Relaxed structures: P-3m1 Hf2N2S(01-11) on I-42d CuInSe2(101)

3 cells of Hf2N2S(01-11) on 2 of CuInSe2(101), with [1-213] along [11-1]; the film is strained by +1.8% and −3.1% in the plane and +0.4% along its normal. The learned potential PET-MAD placed the film on the substrate, for up to three pairs of terminations. DFT then relaxed up to 6 Å on each side of the interface, with the rest of the substrate held and the rest of the film rigid, and the same atoms of each slab alone.

The interface (20 Cu, 48 Hf, 20 In, 48 N, 24 S and 40 Se atoms), relaxed in r2SCAN+rVV10:
200
Lattice="-2.893 6.4874 0 -8.6791 -6.4874 0 0 0 61.44" pbc="T T F"
Se -7.294 -0.687 6.856
Se -1.508 -0.687 6.856
Se -9.864 -3.128 8.024
Se -6.971 3.359 8.024
In -8.242 1.174 8.232
In -2.456 1.174 8.232
In -5.763 -1.331 8.799
In -2.87 5.156 8.799
Se -10.252 0.78 9.76
Se -4.465 0.78 9.76
Cu -8.823 -3.772 10.082
Cu -5.93 2.715 10.082
Se -7.387 -1.92 10.794
Se -4.494 4.567 10.794
Cu -8.661 0.029 11.423
Cu -2.875 0.029 11.423
Se -7.245 1.921 11.951
Se -1.458 1.921 11.951
In -5.786 -2.544 12.745
In -2.893 3.944 12.745
Se -9.951 -0.599 13.393
Se -4.165 -0.599 13.393
In -8.679 -5.142 14.04
In -5.786 1.345 14.04
Se -7.233 -3.12 14.844
Se -4.34 3.367 14.844
Cu -8.679 -1.253 15.335
Cu -2.893 -1.253 15.335
Se -7.407 0.691 15.982
Se -1.621 0.691 15.982
Cu -5.786 -3.852 16.63
Cu -2.893 2.635 16.63
Se -10.126 -1.986 17.12
Se -4.34 -1.986 17.12
In -8.679 -6.451 17.924
In -5.786 0.037 17.924
Se -7.058 -4.506 18.572
Se -4.165 1.981 18.572
In -8.679 -2.562 19.219
In -5.786 3.925 19.219
Se -7.233 -0.54 20.023
Se -1.446 -0.54 20.023
Cu -8.679 1.327 20.514
Cu -2.893 1.327 20.514
Se -4.514 -3.216 21.161
Se -1.621 3.271 21.161
Cu -5.786 -1.272 21.808
Cu -2.893 5.216 21.808
Se -10.126 0.595 22.299
Se -4.34 0.595 22.299
In -8.679 -3.87 23.103
In -5.786 2.617 23.103
Se -7.058 -1.926 23.75
Se -4.165 4.561 23.75
In -8.679 0.018 24.398
In -2.893 0.018 24.398
Se -7.233 2.041 25.201
Se -1.446 2.041 25.201
Cu -5.786 -2.58 25.693
Cu -2.893 3.907 25.693
Se -10.3 -0.636 26.34
Se -4.514 -0.636 26.34
Cu -8.677 -5.181 26.986
Cu -5.758 1.324 26.955
Se -7.21 -3.332 27.47
Se -4.337 3.191 27.455
In -8.688 -1.344 28.237
In -2.896 -1.308 28.306
Se -7.136 0.639 28.807
Se -1.325 0.692 28.909
In -5.746 -3.839 29.581
In -2.941 2.637 29.61
Se -10.129 -1.854 30.368
Cu -5.573 0.018 30.381
Se -4.275 -1.881 30.493
Cu -11.242 0.231 30.46
Se -4.639 1.923 31.326
Se -7.089 -4.653 31.58
Cu -8.429 -2.713 31.685
Cu -5.926 3.644 32.34
N -8.097 -2.089 33.474
N -2.221 2.167 33.534
N -5.215 -0.036 33.575
S -4.341 4.638 33.794
S -7.187 2.422 33.98
Hf -4.199 1.72 34.09
Hf -10.042 -2.572 34.208
Hf -7.143 -0.401 34.219
S -10.09 0.156 34.32
Hf -6.995 -3.607 34.359
Hf -4.121 -1.434 34.523
Hf -1.193 0.725 34.511
N -8.862 -4.001 35.211
N -6.074 -1.925 35.221
N -3.102 0.278 35.211
N -10.514 -2.152 36.234
N -7.571 0.059 36.235
N -4.684 2.222 36.163
Hf -9.548 -0.379 36.951
Hf -6.626 1.78 36.968
Hf -3.755 3.912 36.986
S -6.49 -4.19 37.108
S -3.626 -2.018 37.108
S -0.747 0.139 37.109
Hf -9.297 -3.63 37.211
Hf -6.422 -1.477 37.216
Hf -3.522 0.704 37.199
N -8.368 -1.893 37.912
N -5.46 0.281 37.916
N -2.584 2.425 37.93
N -9.888 -0.026 39.044
N -6.995 2.137 39.044
N -4.102 4.299 39.044
Hf -8.944 1.707 39.784
Hf -6.051 3.869 39.784
Hf -3.158 6.032 39.784
S -8.822 -4.24 39.881
S -5.929 -2.078 39.881
S -3.036 0.085 39.881
Hf -8.701 -1.536 39.974
Hf -5.808 0.626 39.974
Hf -2.915 2.789 39.974
N -10.65 -1.966 40.715
N -7.757 0.197 40.715
N -4.864 2.359 40.715
N -6.371 -4.407 41.84
N -3.478 -2.244 41.84
N -0.585 -0.082 41.84
Hf -8.32 -4.837 42.58
Hf -5.427 -2.675 42.58
Hf -2.534 -0.512 42.58
S -8.198 -2.134 42.676
S -5.305 0.028 42.676
S -2.412 2.191 42.676
Hf -8.077 0.57 42.77
Hf -5.184 2.732 42.77
Hf -2.291 4.895 42.77
N -10.026 0.141 43.511
N -7.133 2.303 43.511
N -4.24 4.465 43.511
N -8.64 -4.463 44.636
N -5.747 -2.301 44.636
N -2.854 -0.138 44.636
Hf -7.696 -2.731 45.376
Hf -4.803 -0.568 45.376
Hf -1.91 1.594 45.376
S -10.467 -2.19 45.472
S -7.574 -0.028 45.472
S -4.681 2.135 45.472
Hf -10.347 0.513 45.566
Hf -7.454 2.676 45.566
Hf -4.561 4.838 45.566
N -6.509 -4.241 46.307
N -3.617 -2.078 46.307
N -0.724 0.084 46.307
N -8.016 -2.357 47.432
N -5.123 -0.195 47.432
N -2.23 1.968 47.432
Hf -9.966 -2.787 48.172
Hf -7.072 -0.625 48.172
Hf -4.179 1.538 48.172
S -9.844 -0.084 48.268
S -6.95 2.078 48.268
S -4.058 4.241 48.268
Hf -6.83 -3.868 48.361
Hf -3.937 -1.705 48.361
Hf -1.044 0.457 48.361
N -8.779 -4.297 49.103
N -5.886 -2.135 49.103
N -2.993 0.028 49.103
N -10.297 -2.446 50.224
N -7.404 -0.283 50.224
N -4.511 1.879 50.224
Hf -9.357 -0.703 50.906
Hf -6.464 1.459 50.906
Hf -3.571 3.622 50.906
S -6.371 -4.469 51.019
S -3.478 -2.306 51.019
S -0.585 -0.144 51.019
Hf -9.124 -3.939 51.199
Hf -6.231 -1.777 51.199
Hf -3.337 0.386 51.199
N -8.192 -2.188 51.934
N -5.299 -0.026 51.934
N -2.406 2.136 51.934
N -9.771 -0.286 52.891
N -6.878 1.876 52.891
N -3.985 4.039 52.891
Hf -8.804 1.443 53.617
Hf -5.911 3.606 53.617
Hf -3.018 5.768 53.617
S -8.589 -4.554 54.038
S -5.696 -2.392 54.038
Hf -8.663 -1.727 53.961
S -2.803 -0.229 54.038
Hf -5.77 0.436 53.961
Hf -2.877 2.598 53.961
N -7.739 0.031 54.632
N -4.846 2.193 54.632
N -1.952 4.356 54.632

The strained slab of P-3m1 Hf2N2S(01-11) alone (48 Hf, 48 N and 24 S atoms), relaxed in r2SCAN+rVV10:
120
Lattice="-2.893 6.4874 0 -8.6791 -6.4874 0 0 0 34.56" pbc="T T F"
N -8.033 -2.208 6.727
N -5.14 -0.046 6.727
N -2.247 2.117 6.727
S -10.092 0.215 7.27
S -7.199 2.377 7.27
S -4.306 4.539 7.27
Hf -9.995 -2.623 7.392
Hf -7.102 -0.461 7.392
Hf -4.209 1.702 7.392
Hf -6.963 -3.629 7.727
Hf -4.07 -1.466 7.727
Hf -1.177 0.696 7.727
N -8.892 -4.061 8.456
N -5.999 -1.898 8.456
N -3.106 0.264 8.456
N -10.474 -2.139 9.416
N -7.581 0.023 9.416
N -4.688 2.186 9.416
Hf -9.536 -0.401 10.161
Hf -6.643 1.762 10.161
Hf -3.75 3.924 10.161
S -6.505 -4.198 10.335
S -3.612 -2.036 10.335
S -0.719 0.127 10.335
Hf -9.306 -3.638 10.439
Hf -6.413 -1.476 10.439
Hf -3.52 0.687 10.439
N -8.364 -1.898 11.13
N -5.471 0.265 11.13
N -2.578 2.427 11.13
N -9.884 -0.038 12.253
N -6.991 2.124 12.253
N -4.098 4.287 12.253
Hf -8.941 1.694 12.993
Hf -6.048 3.857 12.993
Hf -3.155 6.019 12.993
S -8.819 -4.252 13.089
S -5.926 -2.09 13.089
S -3.033 0.073 13.089
Hf -8.698 -1.548 13.182
Hf -5.805 0.614 13.182
Hf -2.912 2.776 13.182
N -10.647 -1.978 13.924
N -7.754 0.185 13.924
N -4.861 2.347 13.924
N -6.368 -4.419 15.049
N -3.474 -2.257 15.049
N -0.581 -0.094 15.049
Hf -8.317 -4.849 15.788
Hf -5.424 -2.687 15.788
Hf -2.531 -0.524 15.788
S -8.195 -2.146 15.885
S -5.302 0.016 15.885
S -2.409 2.179 15.885
Hf -8.074 0.558 15.978
Hf -5.181 2.72 15.978
Hf -2.288 4.883 15.978
N -10.023 0.128 16.72
N -7.13 2.291 16.72
N -4.237 4.453 16.72
N -8.637 -4.475 17.844
N -5.744 -2.313 17.844
N -2.851 -0.151 17.844
Hf -7.693 -2.743 18.584
Hf -4.8 -0.581 18.584
Hf -1.907 1.582 18.584
S -10.464 -2.203 18.681
S -7.571 -0.04 18.681
S -4.678 2.122 18.681
Hf -10.343 0.501 18.774
Hf -7.45 2.664 18.774
Hf -4.557 4.826 18.774
N -6.506 -4.253 19.515
N -3.613 -2.09 19.515
N -0.72 0.072 19.515
N -8.013 -2.369 20.64
N -5.12 -0.207 20.64
N -2.227 1.955 20.64
Hf -9.962 -2.799 21.38
Hf -7.069 -0.637 21.38
Hf -4.176 1.526 21.38
S -9.84 -0.097 21.476
S -6.947 2.066 21.476
S -4.054 4.228 21.476
Hf -6.826 -3.88 21.57
Hf -3.933 -1.717 21.57
Hf -1.04 0.445 21.57
N -8.775 -4.309 22.311
N -5.882 -2.147 22.311
N -2.989 0.016 22.311
N -10.293 -2.458 23.432
N -7.4 -0.296 23.432
N -4.507 1.867 23.432
Hf -9.353 -0.715 24.115
Hf -6.46 1.447 24.115
Hf -3.567 3.61 24.115
S -6.368 -4.481 24.227
S -3.475 -2.318 24.227
S -0.582 -0.156 24.227
Hf -9.12 -3.951 24.407
Hf -6.227 -1.789 24.407
Hf -3.334 0.373 24.407
N -8.188 -2.201 25.142
N -5.295 -0.038 25.142
N -2.402 2.124 25.142
N -9.768 -0.298 26.099
N -6.875 1.864 26.099
N -3.982 4.027 26.099
Hf -8.8 1.431 26.825
Hf -5.907 3.593 26.825
Hf -3.014 5.756 26.825
S -8.585 -4.567 27.247
S -5.692 -2.404 27.247
Hf -8.66 -1.739 27.17
S -2.799 -0.242 27.247
Hf -5.767 0.423 27.17
Hf -2.874 2.586 27.17
N -7.735 0.018 27.84
N -4.842 2.181 27.84
N -1.949 4.343 27.84

The interface (20 Cu, 48 Hf, 20 In, 48 N, 24 S and 40 Se atoms), relaxed in r2SCAN+rVV10:
200
Lattice="-2.893 6.4874 0 -8.6791 -6.4874 0 0 0 61.44" pbc="T T F"
Se -7.071 -4.429 6.926
Se -4.178 2.059 6.926
Cu -8.678 -5.808 7.7
Cu -5.785 0.68 7.7
Cu -8.384 -3.112 8.295
Cu -5.491 3.376 8.295
Se -7.375 -0.758 8.474
Se -1.589 -0.758 8.474
In -8.797 1.386 9.118
In -3.01 1.387 9.118
Se -10.034 -3.203 9.932
Se -7.141 3.284 9.932
In -5.808 -1.179 10.522
In -2.915 5.309 10.522
Se -10.117 0.802 11.324
Se -4.331 0.802 11.324
Cu -8.679 -3.834 11.816
Cu -5.786 2.654 11.816
Se -7.407 -1.889 12.463
Se -4.514 4.598 12.463
Cu -8.679 0.055 13.111
Cu -2.893 0.055 13.111
Se -7.233 1.921 13.602
Se -1.446 1.921 13.602
In -5.786 -2.544 14.406
In -2.893 3.944 14.406
Se -9.951 -0.599 15.053
Se -4.165 -0.599 15.053
In -8.679 -5.142 15.7
In -5.786 1.345 15.7
Se -7.233 -3.12 16.504
Se -4.34 3.367 16.504
Cu -8.679 -1.253 16.995
Cu -2.893 -1.253 16.995
Se -7.407 0.691 17.642
Se -1.621 0.691 17.642
Cu -5.786 -3.852 18.29
Cu -2.893 2.635 18.29
Se -10.126 -1.986 18.781
Se -4.34 -1.986 18.781
In -8.679 -6.451 19.584
In -5.786 0.037 19.584
Se -7.058 -4.506 20.232
Se -4.165 1.981 20.232
In -8.679 -2.562 20.879
In -5.786 3.925 20.879
Se -7.233 -0.54 21.683
Se -1.446 -0.54 21.683
Cu -8.679 1.327 22.174
Cu -2.893 1.327 22.174
Se -4.514 -3.216 22.821
Se -1.621 3.271 22.821
Cu -5.786 -1.272 23.468
Cu -2.893 5.216 23.468
Se -10.126 0.595 23.959
Se -4.34 0.595 23.959
In -8.679 -3.87 24.763
In -5.786 2.617 24.763
Se -7.058 -1.926 25.411
Se -4.165 4.561 25.411
In -8.679 0.018 26.058
In -2.893 0.018 26.058
Se -7.246 2.03 26.857
Se -1.432 2.013 26.883
Cu -5.888 -2.651 27.409
Cu -2.892 3.896 27.367
Se -4.478 -0.735 27.933
Se -10.276 -0.65 27.989
Cu -5.843 1.12 28.571
Cu -8.782 -5.273 28.752
Se -4.415 3.042 29.042
Se -7.299 -3.428 29.216
In -2.819 -1.339 29.893
In -8.52 -1.212 29.873
Se -6.935 0.648 30.643
In -2.395 2.633 30.557
Se -1.171 0.446 30.797
In -5.583 -3.894 31.193
Se -4.78 -1.512 31.486
Se -10.366 -1.679 31.636
N -8.222 2.321 33.366
N -11.081 0.31 33.636
N -5.213 4.51 33.572
Hf -4.299 -2.33 34.108
S -7.286 -1.736 34.097
Hf -1.45 -0.192 34.229
S -4.337 0.482 34.151
Hf -7.261 -4.506 34.279
S -1.516 2.565 34.265
Hf -7.087 0.908 34.431
Hf -9.981 -1.212 34.462
Hf -4.178 3.088 34.593
N -8.961 0.534 35.239
N -6.18 2.61 35.178
N -3.19 4.837 35.255
N -4.778 -1.915 36.179
N -7.674 -4.067 36.282
N -1.901 0.235 36.264
Hf -6.73 -2.32 36.976
Hf -3.856 -0.188 36.969
Hf -0.958 1.986 36.976
S -9.484 -1.798 37.114
S -6.595 0.347 37.113
S -3.755 2.525 37.142
Hf -9.386 0.907 37.248
Hf -6.523 3.068 37.199
Hf -3.615 5.237 37.249
N -8.452 -6.003 37.941
N -5.553 -3.827 37.936
N -2.691 -1.691 37.935
N -7.09 -1.973 39.057
N -4.197 0.19 39.057
N -1.304 2.352 39.057
Hf -9.039 -2.403 39.797
Hf -6.146 -0.24 39.797
Hf -3.253 1.922 39.797
S -8.917 0.3 39.894
S -6.024 2.463 39.894
S -3.131 4.625 39.894
Hf -8.796 -5.646 39.987
Hf -5.903 -3.483 39.987
Hf -3.01 -1.321 39.987
N -7.852 -3.913 40.728
N -4.959 -1.75 40.728
N -2.066 0.412 40.728
N -9.359 -2.029 41.853
N -6.466 0.133 41.853
N -3.573 2.296 41.853
Hf -8.415 -0.297 42.593
Hf -5.522 1.866 42.593
Hf -2.629 4.028 42.593
S -11.186 0.244 42.689
S -8.293 2.406 42.689
S -5.4 4.569 42.689
Hf -8.172 -3.539 42.783
Hf -5.279 -1.377 42.783
Hf -2.386 0.785 42.783
N -7.228 -1.806 43.524
N -4.335 0.356 43.524
N -1.442 2.518 43.524
N -8.735 0.077 44.649
N -5.842 2.24 44.649
N -2.949 4.402 44.649
Hf -10.684 -0.353 45.389
Hf -7.791 1.809 45.389
Hf -4.898 3.972 45.389
S -7.669 -4.137 45.485
S -4.776 -1.975 45.485
S -1.883 0.188 45.485
Hf -7.548 -1.433 45.579
Hf -4.655 0.729 45.579
Hf -1.762 2.891 45.579
N -9.498 -1.863 46.32
N -6.604 0.3 46.32
N -3.711 2.462 46.32
N -11.004 0.021 47.445
N -8.111 2.183 47.445
N -5.218 4.346 47.445
Hf -7.167 -4.734 48.185
Hf -4.274 -2.572 48.185
Hf -1.381 -0.409 48.185
S -7.045 -2.031 48.281
S -4.152 0.131 48.281
S -1.259 2.294 48.281
Hf -9.818 -1.49 48.374
Hf -6.925 0.673 48.374
Hf -4.032 2.835 48.374
N -8.874 0.243 49.116
N -5.981 2.406 49.116
N -3.088 4.568 49.116
N -7.499 -4.393 50.237
N -4.606 -2.23 50.237
N -1.713 -0.068 50.237
Hf -6.559 -2.65 50.919
Hf -3.666 -0.488 50.919
Hf -0.773 1.675 50.919
S -9.359 -2.091 51.032
S -6.466 0.072 51.032
S -3.573 2.234 51.032
Hf -9.219 0.601 51.212
Hf -6.325 2.764 51.212
Hf -3.432 4.926 51.212
N -11.18 0.19 51.947
N -8.287 2.352 51.947
N -5.394 4.514 51.947
N -6.973 -2.233 52.904
N -4.08 -0.071 52.904
N -1.187 2.092 52.904
Hf -8.899 -2.666 53.63
Hf -6.006 -0.504 53.63
Hf -3.112 1.659 53.63
Hf -8.758 -5.836 53.974
Hf -5.865 -3.674 53.974
Hf -2.972 -1.511 53.974
S -8.684 -0.014 54.051
S -5.791 2.149 54.051
S -2.898 4.311 54.051
N -7.833 -4.079 54.645
N -4.94 -1.916 54.645
N -2.047 0.246 54.645
